Relaxed surfaces of Au5Al6O12 (P-62m)

Miller indices refer to the conventional cell with roughly a = 5.0 Å, c = 12.1 Å. A slab's termination, or an adsorbate's site, needn't be the most stable one. Unless it was free, the lattice is the bulk crystal's, which may come from another functional.

A (11-20) slab (18 Al, 15 Au and 36 O atoms), relaxed in RPBE with the first 38 atoms held:
69
Lattice="8.8292 0 0 0 12.2462 0 0 0 21.0601" pbc="T T F"
Au 0 6.123 5.706
O 0 4.051 5.847
Au 2.933 6.123 5.751
Au 5.896 6.123 5.751
O 0 8.196 5.847
O 2.927 4.001 5.897
O 5.902 4.001 5.897
O 2.927 8.245 5.897
O 5.902 8.245 5.897
Al 4.415 3.252 6.736
Al 4.415 8.994 6.736
Al 1.426 3.252 6.778
Al 7.404 3.252 6.778
Al 1.426 8.994 6.778
Al 7.404 8.994 6.778
Au 2.94 0 7.499
Au 5.889 0 7.499
O 2.948 2.095 7.48
O 5.881 2.095 7.48
O 0 2.217 7.496
O 0 10.029 7.496
O 2.948 10.151 7.48
O 5.881 10.151 7.48
O 4.415 4.02 8.409
Au 4.415 6.123 8.433
O 4.415 8.226 8.409
O 1.509 4.02 8.474
O 7.32 4.02 8.474
Au 1.488 6.123 8.462
Au 7.341 6.123 8.462
O 1.509 8.226 8.474
O 7.32 8.226 8.474
Al 0 3.019 9.256
Al 2.983 3.019 9.325
Al 5.846 3.019 9.325
Al 0 9.227 9.256
Al 2.983 9.227 9.325
Al 5.846 9.227 9.325
Au 1.502 0 10.092
Au 7.327 0 10.092
O 1.478 2.065 10.089
O 4.415 2.119 10.061
O 7.351 2.065 10.089
O 4.415 10.127 10.061
O 1.478 10.182 10.089
O 7.351 10.182 10.089
O 0 4.04 10.911
O 0 8.206 10.911
Au 0 6.123 10.971
O 2.922 4.013 11.143
O 5.907 4.013 11.143
O 2.922 8.233 11.143
O 5.907 8.233 11.143
Au 2.932 6.123 11.173
Au 5.897 6.123 11.173
Al 4.415 2.763 11.767
Al 1.439 2.859 11.848
Al 7.391 2.859 11.848
Al 1.439 9.388 11.848
Al 7.391 9.388 11.848
Al 4.415 9.484 11.767
O 2.942 2.061 12.62
O 5.887 2.061 12.62
O 2.942 10.185 12.62
O 5.887 10.185 12.62
Au 2.946 0 12.687
Au 5.883 0 12.687
O 0 2.373 12.744
O 0 9.873 12.744

A (11-20) slab (18 Al, 15 Au and 36 O atoms), relaxed in RPBE with the first 37 atoms held:
69
Lattice="8.8292 0 0 0 12.2462 0 0 0 21.0601" pbc="T T F"
Au 2.95 0 5.834
Au 5.88 0 5.834
O 0 2.435 5.76
O 0 9.811 5.76
O 2.939 2.068 5.891
O 5.89 2.068 5.891
O 2.939 10.178 5.891
O 5.89 10.178 5.891
Al 4.415 2.788 6.727
Al 1.441 2.883 6.672
Al 7.388 2.883 6.672
Al 1.441 9.363 6.672
Al 7.388 9.363 6.672
Al 4.415 9.458 6.727
Au 2.925 6.123 7.344
Au 5.905 6.123 7.344
O 2.914 4.031 7.369
O 5.915 4.031 7.369
O 2.914 8.216 7.369
O 5.915 8.216 7.369
Au 0 6.123 7.591
O 0 4.051 7.65
O 0 8.195 7.65
Au 1.472 0 8.409
Au 7.358 0 8.409
O 1.472 2.072 8.409
O 7.358 2.072 8.409
O 4.415 2.153 8.409
O 4.415 10.094 8.409
O 1.472 10.175 8.409
O 7.358 10.175 8.409
Al 2.983 3.019 9.235
Al 5.846 3.019 9.235
Al 2.983 9.227 9.235
Al 5.846 9.227 9.235
Al 0 3.019 9.305
Al 0 9.227 9.305
O 1.542 4.039 10.024
O 7.287 4.039 10.024
Au 4.415 6.123 10.042
O 1.542 8.207 10.024
O 7.287 8.207 10.024
O 4.415 4.044 10.055
Au 1.522 6.123 10.051
Au 7.307 6.123 10.051
O 4.415 8.202 10.055
Au 2.946 0 11.028
Au 5.883 0 11.028
O 2.952 2.107 11.047
O 5.877 2.107 11.047
O 0 2.246 11.034
O 0 10.001 11.034
O 2.952 10.139 11.047
O 5.877 10.139 11.047
Al 1.432 3.278 11.742
Al 7.398 3.278 11.742
Al 1.432 8.968 11.742
Al 7.398 8.968 11.742
Al 4.415 3.276 11.764
Al 4.415 8.97 11.764
O 2.934 4.013 12.615
O 5.896 4.013 12.615
O 2.934 8.233 12.615
O 5.896 8.233 12.615
O 0 4.061 12.674
O 0 8.186 12.674
Au 0 6.123 12.819
Au 2.94 6.123 12.768
Au 5.889 6.123 12.768

A (11-20) slab with H added as an adsorbate (18 Al, 15 Au, 1 H and 36 O atoms), relaxed in RPBE with the first 38 atoms held:
70
Lattice="8.8292 0 0 0 12.2462 0 0 0 21.0601" pbc="T T F"
Au 0 6.123 5.706
O 0 4.051 5.847
Au 2.933 6.123 5.751
Au 5.896 6.123 5.751
O 0 8.196 5.847
O 2.927 4.001 5.897
O 5.902 4.001 5.897
O 2.927 8.245 5.897
O 5.902 8.245 5.897
Al 4.415 3.252 6.736
Al 4.415 8.994 6.736
Al 1.426 3.252 6.778
Al 7.404 3.252 6.778
Al 1.426 8.994 6.778
Al 7.404 8.994 6.778
Au 2.94 0 7.499
Au 5.889 0 7.499
O 2.948 2.095 7.48
O 5.881 2.095 7.48
O 0 2.217 7.496
O 0 10.029 7.496
O 2.948 10.151 7.48
O 5.881 10.151 7.48
O 4.415 4.02 8.409
Au 4.415 6.123 8.433
O 4.415 8.226 8.409
O 1.509 4.02 8.474
O 7.32 4.02 8.474
Au 1.488 6.123 8.462
Au 7.341 6.123 8.462
O 1.509 8.226 8.474
O 7.32 8.226 8.474
Al 0 3.019 9.256
Al 2.983 3.019 9.325
Al 5.846 3.019 9.325
Al 0 9.227 9.256
Al 2.983 9.227 9.325
Al 5.846 9.227 9.325
O 1.47 2.081 10.106
O 4.415 2.121 10.086
O 7.36 2.081 10.106
O 4.415 10.141 10.056
O 1.475 10.181 10.084
O 7.355 10.181 10.084
Au 1.494 12.244 10.082
Au 7.335 12.244 10.082
O 0 8.218 10.931
O 0 3.98 11.055
O 2.932 4.031 11.12
O 5.898 4.031 11.12
Au 0 6.134 11.054
Au 2.938 6.162 11.173
Au 5.892 6.162 11.173
O 2.925 8.267 11.15
O 5.904 8.267 11.15
Al 4.415 2.771 11.783
Al 1.511 2.93 11.783
Al 7.319 2.93 11.783
Al 1.438 9.415 11.845
Al 7.391 9.415 11.845
Al 4.415 9.523 11.768
O 2.937 10.215 12.631
O 5.892 10.215 12.631
Au 2.915 0.028 12.733
Au 5.914 0.028 12.733
O 2.914 2.121 12.667
O 5.915 2.121 12.667
O 0 9.919 12.743
O 0 2.36 12.787
H 0 1.6 13.392
